Relaxed point defects in ZrHo2Re2Si3 (Cmcm)

Each is one defect in a periodic cell, named by the atoms that it adds and removes. Nearby atoms may have rearranged, and its site needn't be the most stable one. Unless it was free, the lattice is the bulk crystal's, which may come from another functional.

One Ho vacancy (Ho19Re20Si30Zr10), relaxed in r2SCAN:
79
Lattice="0 -10.7804 0 -10.2344 5.3902 0 0 0 -13.4397" pbc="T T T"
Si 0 -9.654 -12.919
Si -2.01 -4.169 -12.92
Si -6.176 -4.085 -12.896
Si -8.224 1.221 -12.92
Si -4.059 1.305 -12.896
Re -1.944 -8.408 -12.325
Re -4.069 -3.066 -12.297
Re -8.291 -3.018 -12.325
Re 0 -3.031 -12.278
Re -6.165 2.324 -12.297
Ho -8.187 -6.129 -11.852
Ho -4.114 -6.147 -11.872
Ho -6.12 -0.757 -11.872
Ho -2.047 -0.738 -11.852
Zr 0 -9.11 -10.104
Si -6.152 -7.264 -10.08
Si -2.075 -7.269 -10.115
Zr -6.11 -3.723 -10.068
Zr -2.053 -3.732 -10.09
Si -8.159 -1.879 -10.115
Si -4.082 -1.874 -10.08
Si 0 -1.89 -10.074
Zr -8.181 1.659 -10.09
Zr -4.125 1.667 -10.068
Ho 0 -6.117 -8.375
Ho -8.19 -6.138 -8.295
Ho -4.087 -6.139 -8.307
Ho -6.147 -0.749 -8.307
Ho -2.045 -0.748 -8.295
Re -2.034 -8.452 -7.89
Re -8.2 -3.062 -7.89
Re -4.094 -3.064 -7.873
Re 0 -3.076 -7.875
Re -6.14 2.326 -7.873
Si 0 -9.556 -7.245
Si -6.146 -4.152 -7.243
Si -2.049 -4.166 -7.239
Si -8.186 1.224 -7.239
Si -4.088 1.238 -7.243
Si -6.144 -6.632 -6.203
Si -2.04 -6.635 -6.209
Si 0 -1.251 -6.202
Si -8.194 -1.245 -6.209
Si -4.091 -1.242 -6.203
Re -4.092 -7.726 -5.576
Re 0 -7.73 -5.58
Re -6.142 -2.336 -5.576
Re -2.047 -2.341 -5.567
Re -8.188 3.049 -5.567
Ho 0 -4.66 -5.154
Ho -4.096 -4.658 -5.145
Ho -8.195 -4.639 -5.145
Ho -6.138 0.732 -5.145
Ho -2.04 0.751 -5.145
Zr -6.146 -7.077 -3.353
Si -6.145 -3.519 -3.361
Si -2.044 -3.549 -3.354
Zr -4.088 -1.687 -3.353
Zr 0 -1.706 -3.359
Si -8.19 1.841 -3.354
Si -4.09 1.871 -3.361
Si 0 -8.866 -3.34
Zr -2.07 -7.047 -3.343
Zr -8.165 -1.657 -3.343
Ho -8.192 -4.667 -1.58
Ho -4.106 -4.63 -1.55
Ho -2.043 0.723 -1.58
Ho -6.128 0.761 -1.55
Ho 0 -4.669 -1.524
Re -4.084 -7.691 -1.168
Re -6.151 -2.3 -1.168
Re -2.061 -2.327 -1.157
Re -8.174 3.063 -1.157
Re 0 -7.768 -1.047
Si -6.141 -6.618 -0.509
Si -2.026 -6.574 -0.493
Si 0 -1.258 -0.513
Si -8.209 -1.184 -0.493
Si -4.093 -1.227 -0.509

One Zr vacancy (Ho20Re20Si30Zr9), relaxed in r2SCAN:
79
Lattice="0 -10.7804 0 -10.2344 5.3902 0 0 0 -13.4397" pbc="T T T"
Si 0 -9.453 -12.897
Si -6.122 -4.151 -12.922
Si -2.038 -4.168 -12.918
Si -8.197 1.222 -12.918
Si -4.112 1.239 -12.922
Re -2.088 -8.423 -12.328
Re 0 -3.066 -12.304
Re -8.146 -3.032 -12.328
Re -4.074 -3.046 -12.273
Re -6.161 2.344 -12.273
Ho -4.075 -6.14 -11.859
Ho -6.159 -0.75 -11.859
Ho 0 -6.228 -11.833
Ho -8.245 -6.069 -11.839
Ho -1.989 -0.679 -11.839
Si -2.063 -7.48 -10.08
Si -6.177 -7.161 -10.08
Zr -5.964 -3.739 -10.08
Zr -2.093 -3.678 -10.08
Si -8.171 -2.089 -10.08
Si 0 -1.951 -10.08
Si -4.058 -1.771 -10.08
Zr -8.141 1.713 -10.08
Zr -4.27 1.651 -10.08
Ho 0 -6.228 -8.326
Ho -8.245 -6.069 -8.32
Ho -4.075 -6.14 -8.301
Ho -6.159 -0.75 -8.301
Ho -1.989 -0.679 -8.32
Re 0 -3.066 -7.855
Re -4.074 -3.046 -7.887
Re -6.161 2.344 -7.887
Re -2.088 -8.423 -7.831
Re -8.146 -3.032 -7.831
Si 0 -9.453 -7.262
Si -6.122 -4.151 -7.238
Si -2.038 -4.168 -7.241
Si -8.197 1.222 -7.241
Si -4.112 1.239 -7.238
Si -6.147 -6.61 -6.217
Si -2.052 -6.615 -6.186
Si -8.182 -1.225 -6.186
Si -4.088 -1.22 -6.217
Si 0 -1.244 -6.193
Re -4.104 -7.717 -5.57
Re 0 -7.689 -5.55
Re -6.131 -2.327 -5.57
Re -2.05 -2.33 -5.582
Re -8.185 3.06 -5.582
Ho -8.193 -4.636 -5.147
Ho -4.091 -4.637 -5.146
Ho 0 -4.642 -5.14
Ho -6.143 0.753 -5.146
Ho -2.042 0.754 -5.147
Si 0 -8.903 -3.36
Zr -6.137 -7.053 -3.36
Zr -2.049 -7.065 -3.36
Si -6.137 -3.517 -3.36
Si -2.049 -3.506 -3.36
Zr -8.185 -1.674 -3.36
Zr -4.097 -1.663 -3.36
Zr 0 -1.67 -3.36
Si -8.186 1.884 -3.36
Si -4.097 1.874 -3.36
Ho -8.193 -4.636 -1.573
Ho -4.091 -4.637 -1.574
Ho 0 -4.642 -1.579
Ho -6.143 0.753 -1.574
Ho -2.042 0.754 -1.573
Re 0 -7.689 -1.17
Re -4.104 -7.717 -1.15
Re -6.131 -2.327 -1.15
Re -2.05 -2.33 -1.138
Re -8.185 3.06 -1.138
Si -6.147 -6.61 -0.502
Si -2.052 -6.615 -0.534
Si -8.182 -1.225 -0.534
Si -4.088 -1.22 -0.502
Si 0 -1.244 -0.527

One Re vacancy (Ho20Re19Si30Zr10), relaxed in r2SCAN:
79
Lattice="0 -10.7804 0 -10.2344 5.3902 0 0 0 -13.4397" pbc="T T T"
Si 0 -9.542 -12.939
Si -6.147 -4.161 -12.938
Si -2.052 -4.143 -12.916
Si -8.183 1.247 -12.916
Si -4.087 1.23 -12.938
Re -2.043 -8.443 -12.312
Re -8.191 -3.053 -12.312
Re -4.105 -3.058 -12.285
Re 0 -3.054 -12.287
Re -6.13 2.332 -12.285
Ho -8.187 -6.129 -11.873
Ho -4.097 -6.129 -11.864
Ho -6.137 -0.738 -11.864
Ho -2.047 -0.739 -11.873
Ho 0 -6.105 -11.844
Zr 0 -9.094 -10.126
Si -2.06 -7.263 -10.102
Si -6.14 -7.235 -10.08
Zr -6.115 -3.729 -10.091
Zr -2.058 -3.696 -10.09
Si -8.174 -1.873 -10.102
Si 0 -1.864 -10.086
Si -4.094 -1.845 -10.08
Zr -8.176 1.694 -10.09
Zr -4.119 1.662 -10.091
Ho -8.204 -6.155 -8.285
Ho -4.072 -6.112 -8.293
Ho -2.031 -0.764 -8.285
Ho -6.162 -0.722 -8.293
Ho 0 -6.2 -8.232
Re -2.133 -8.48 -7.906
Re -8.101 -3.089 -7.906
Re -4.151 -3.05 -7.863
Re 0 -3.012 -7.854
Re -6.083 2.34 -7.863
Si 0 -9.333 -7.33
Si -2.05 -4.099 -7.266
Si -8.185 1.291 -7.266
Si -6.117 -4.246 -7.188
Si -4.117 1.144 -7.188
Si -1.991 -6.714 -6.175
Si -6.122 -6.632 -6.185
Si -8.243 -1.324 -6.175
Si -4.112 -1.242 -6.185
Si 0 -1.241 -6.138
Re -4.055 -7.751 -5.585
Re -6.179 -2.361 -5.585
Re -2.056 -2.327 -5.547
Re -8.178 3.063 -5.547
Ho -8.256 -4.601 -5.161
Ho -1.978 0.79 -5.161
Ho -4.039 -4.685 -5.144
Ho 0 -4.675 -5.129
Ho -6.196 0.705 -5.144
Zr -6.134 -7.084 -3.359
Si -6.106 -3.583 -3.378
Zr -4.1 -1.694 -3.359
Si -4.129 1.807 -3.378
Si 0 -8.837 -3.314
Zr -2.187 -7.053 -3.281
Si -2.049 -3.537 -3.349
Zr -8.048 -1.663 -3.281
Zr 0 -1.713 -3.34
Si -8.185 1.854 -3.349
Ho -8.194 -4.661 -1.597
Ho -4.097 -4.645 -1.565
Ho 0 -4.637 -1.564
Ho -6.138 0.745 -1.565
Ho -2.04 0.729 -1.597
Re -4.061 -7.716 -1.174
Re -6.174 -2.326 -1.174
Re 0 -7.676 -1.134
Re -2.054 -2.328 -1.148
Re -8.18 3.062 -1.148
Si -6.129 -6.633 -0.523
Si -2.04 -6.588 -0.488
Si -8.195 -1.198 -0.488
Si -4.105 -1.243 -0.523
Si 0 -1.241 -0.525

One Si vacancy (Ho20Re20Si29Zr10), relaxed in r2SCAN:
79
Lattice="0 -10.7804 0 -10.2344 5.3902 0 0 0 -13.4397" pbc="T T T"
Si -2.075 -4.122 -12.868
Si -6.291 -4.038 -12.861
Si -8.159 1.268 -12.868
Si -3.944 1.352 -12.861
Re -1.554 -8.491 -12.438
Re -8.68 -3.101 -12.438
Re -4.163 -3.055 -12.289
Re 0 -3.035 -12.271
Re -6.072 2.336 -12.289
Ho -4.048 -6.167 -11.873
Ho -8.208 -6.142 -11.899
Ho -6.187 -0.777 -11.873
Ho -2.026 -0.752 -11.899
Ho 0 -5.998 -11.772
Zr 0 -9.177 -10.077
Si -2.051 -7.332 -10.106
Si -6.148 -7.215 -10.097
Si -8.184 -1.941 -10.106
Si -4.087 -1.825 -10.097
Si 0 -1.83 -10.079
Zr -6.064 -3.72 -10.04
Zr -2.056 -3.662 -10.045
Zr -8.178 1.728 -10.045
Zr -4.17 1.67 -10.04
Ho 0 -6.163 -8.271
Ho -8.18 -6.126 -8.299
Ho -4.079 -6.127 -8.309
Ho -6.156 -0.737 -8.309
Ho -2.055 -0.735 -8.299
Re -2.053 -8.464 -7.868
Re -8.181 -3.073 -7.868
Re -4.111 -3.061 -7.884
Re 0 -3.059 -7.881
Re -6.123 2.329 -7.884
Si 0 -9.522 -7.216
Si -6.141 -4.173 -7.22
Si -2.05 -4.152 -7.236
Si -8.184 1.238 -7.236
Si -4.093 1.217 -7.22
Si -6.14 -6.623 -6.21
Si -2.05 -6.629 -6.208
Si -8.185 -1.238 -6.208
Si -4.094 -1.233 -6.21
Si 0 -1.221 -6.232
Re -4.089 -7.721 -5.574
Re -6.145 -2.331 -5.574
Re -2.041 -2.325 -5.573
Re -8.194 3.065 -5.573
Re 0 -7.69 -5.527
Ho -4.098 -4.652 -5.146
Ho 0 -4.653 -5.149
Ho -8.203 -4.638 -5.144
Ho -6.137 0.738 -5.146
Ho -2.031 0.753 -5.144
Zr 0 -1.713 -3.458
Zr -6.12 -7.08 -3.376
Zr -2.086 -7.053 -3.381
Si -6.149 -3.532 -3.361
Si -2.062 -3.544 -3.368
Zr -8.149 -1.663 -3.381
Zr -4.115 -1.69 -3.376
Si -8.173 1.846 -3.368
Si -4.085 1.858 -3.361
Si 0 -8.897 -3.299
Ho -8.172 -4.725 -1.597
Ho 0 -4.601 -1.559
Ho -2.062 0.666 -1.597
Ho -4.142 -4.606 -1.536
Ho -6.092 0.784 -1.536
Re -4.024 -7.683 -1.164
Re -6.211 -2.292 -1.164
Re -2.116 -2.378 -1.148
Re -8.118 3.012 -1.148
Re 0 -7.898 -0.877
Si 0 -1.449 -0.684
Si -6.109 -6.629 -0.513
Si -2.041 -6.523 -0.527
Si -4.126 -1.239 -0.513
Si -8.193 -1.132 -0.527
